Relaxed structures from a DFT study of one Y atom on free-standing pristine graphene

They can include metastable forms and reference structures, such as a clean host or a free molecule. Learned potentials proposed many of the starting structures, and made any amorphous part.

A slab (C72Y, net moment 1 μB), relaxed in r2SCAN+rVV10:
73
Lattice="14.7285 0 0 -7.3642 12.7552 0 0 0 14" pbc="T T F"
C 1.236 0.715 5.938
C 13.49 0.715 5.935
C -0.001 1.429 5.938
C 7.363 11.327 5.936
C -6.128 12.041 5.933
C 6.126 12.042 5.938
C 3.688 0.713 5.959
C 6.138 0.709 5.964
C 8.588 0.709 5.964
C 11.038 0.713 5.959
C 2.467 1.426 5.961
C 4.911 1.42 5.963
C 7.363 1.418 5.965
C 9.815 1.42 5.963
C 12.26 1.425 5.96
C 2.46 2.839 5.96
C 4.911 2.837 5.965
C 7.363 2.837 5.966
C 9.815 2.837 5.964
C 12.266 2.84 5.959
C -0.001 2.85 5.961
C 3.684 3.545 5.964
C 6.138 3.545 5.967
C 8.589 3.545 5.965
C 11.042 3.545 5.962
C -1.229 3.552 5.958
C 1.227 3.551 5.96
C -1.228 4.964 5.962
C 1.226 4.964 5.964
C 3.682 4.964 5.966
C 6.137 4.96 5.966
C 8.589 4.96 5.965
C 11.044 4.964 5.962
C -2.458 5.672 5.962
C -0.001 5.672 5.964
C 2.456 5.672 5.965
C 4.908 5.67 5.966
C 7.363 5.667 5.965
C 9.818 5.67 5.963
C -2.456 7.087 5.963
C -0.001 7.089 5.966
C 2.454 7.087 5.966
C 4.906 7.085 5.965
C 7.363 7.084 5.963
C 9.82 7.085 5.961
C -3.683 7.793 5.961
C -1.227 7.796 5.964
C 1.225 7.796 5.966
C 3.68 7.793 5.965
C 6.136 7.792 5.962
C 8.59 7.792 5.96
C -3.68 9.212 5.961
C -1.227 9.212 5.965
C 1.224 9.212 5.966
C 3.678 9.211 5.964
C 6.135 9.205 5.958
C 8.591 9.205 5.956
C -4.905 9.917 5.957
C -2.454 9.92 5.963
C -0.001 9.92 5.966
C 2.451 9.92 5.965
C 4.902 9.917 5.959
C 7.363 9.906 5.959
C -4.898 11.332 5.958
C -2.453 11.337 5.962
C -0.001 11.339 5.965
C 2.451 11.336 5.963
C 4.895 11.331 5.961
C -3.677 12.044 5.958
C -1.226 12.048 5.964
C 1.223 12.048 5.964
C 3.674 12.044 5.959
Y 0 -0.001 8.067

A slab (C72Y), relaxed in r2SCAN+rVV10:
73
Lattice="14.7285 0 0 -7.3642 12.7552 0 0 0 14" pbc="T T F"
C 1.234 0.736 5.925
C 13.491 0.733 5.947
C 0.002 1.448 5.921
C 7.36 11.346 5.92
C -6.13 12.061 5.948
C 6.128 12.058 5.923
C 3.687 0.73 5.972
C 6.138 0.727 5.983
C 8.588 0.728 5.982
C 11.038 0.732 5.969
C 2.465 1.443 5.964
C 4.91 1.438 5.98
C 7.362 1.437 5.984
C 9.814 1.44 5.977
C 12.258 1.445 5.968
C -0.001 2.866 5.962
C 2.459 2.859 5.967
C 4.909 2.855 5.982
C 7.362 2.855 5.986
C 9.815 2.856 5.98
C 12.265 2.857 5.969
C -1.23 3.569 5.97
C 1.229 3.569 5.967
C 3.684 3.565 5.978
C 6.136 3.564 5.986
C 8.587 3.565 5.985
C 11.041 3.565 5.977
C -1.228 4.981 5.979
C 1.227 4.983 5.978
C 3.681 4.983 5.982
C 6.135 4.98 5.985
C 8.589 4.98 5.985
C 11.044 4.982 5.981
C -2.458 5.69 5.982
C -0.001 5.69 5.981
C 2.456 5.69 5.982
C 4.908 5.689 5.984
C 7.362 5.688 5.985
C 9.817 5.689 5.983
C -2.455 7.105 5.984
C 0 7.106 5.985
C 2.454 7.105 5.984
C 4.906 7.104 5.981
C 7.362 7.104 5.981
C 9.82 7.104 5.982
C -3.682 7.812 5.981
C -1.227 7.814 5.985
C 1.226 7.814 5.985
C 3.681 7.812 5.981
C 6.135 7.812 5.977
C 8.59 7.813 5.978
C -3.679 9.23 5.977
C -1.225 9.23 5.985
C 1.226 9.231 5.985
C 3.678 9.23 5.977
C 6.133 9.225 5.965
C 8.592 9.226 5.97
C -4.904 9.937 5.969
C -2.453 9.939 5.981
C 0 9.939 5.985
C 2.452 9.939 5.981
C 4.903 9.935 5.965
C 7.363 9.928 5.961
C -4.896 11.349 5.969
C -2.452 11.355 5.978
C 0 11.357 5.984
C 2.452 11.356 5.979
C 4.897 11.351 5.962
C -3.677 12.062 5.971
C -1.226 12.067 5.982
C 1.224 12.067 5.982
C 3.675 12.064 5.97
Y -0.003 0.018 8.08

A slab (C72Y, net moment 1 μB), relaxed in r2SCAN+rVV10:
73
Lattice="14.7285 0 0 -7.3642 12.7552 0 0 0 14" pbc="T T F"
C 1.218 0.683 5.937
C 6.13 0.692 5.944
C 8.582 0.694 5.939
C 11.034 0.692 5.941
C -0.019 1.397 5.938
C 2.455 1.397 5.935
C 4.907 1.399 5.947
C 7.357 1.403 5.941
C 9.807 1.403 5.94
C 12.257 1.399 5.945
C -0.02 2.826 5.935
C 2.455 2.825 5.937
C 4.907 2.824 5.945
C 7.357 2.819 5.94
C 9.807 2.819 5.941
C 12.257 2.823 5.947
C 1.218 3.54 5.937
C 6.13 3.531 5.941
C 8.582 3.528 5.939
C 11.034 3.531 5.944
C 6.129 4.947 5.938
C 8.582 4.947 5.938
C 11.034 4.947 5.943
C -1.243 4.95 5.947
C 3.679 4.95 5.942
C -2.467 5.656 5.944
C -0.01 5.662 5.945
C 2.446 5.662 5.942
C 4.903 5.656 5.937
C 7.356 5.656 5.936
C 9.807 5.656 5.939
C -2.465 7.074 5.941
C -0.009 7.075 5.941
C 2.445 7.075 5.937
C 4.9 7.075 5.933
C 7.355 7.071 5.934
C 9.808 7.071 5.938
C -3.692 7.781 5.94
C -1.239 7.782 5.94
C 1.218 7.783 5.938
C 3.674 7.782 5.933
C 6.127 7.781 5.932
C 8.582 7.778 5.936
C -3.69 9.196 5.941
C -1.237 9.197 5.94
C 1.218 9.2 5.936
C 3.673 9.198 5.932
C 6.125 9.196 5.933
C 8.582 9.195 5.938
C -4.92 9.903 5.941
C -2.464 9.904 5.941
C -0.008 9.907 5.938
C 2.444 9.907 5.933
C 4.899 9.904 5.933
C 7.355 9.903 5.937
C -4.919 11.316 5.945
C -2.462 11.322 5.944
C -0.008 11.322 5.939
C 2.443 11.322 5.936
C 4.897 11.322 5.937
C 7.354 11.316 5.942
C -3.686 12.028 5.947
C -1.235 12.031 5.943
C 1.218 12.031 5.938
C 3.67 12.031 5.938
C 6.121 12.028 5.942
C 3.685 0.687 5.953
C 13.478 0.687 5.951
C -1.249 3.536 5.953
C 3.686 3.536 5.951
C 1.218 4.961 5.951
C -6.147 12.017 5.951
Y 1.219 2.111 8.068
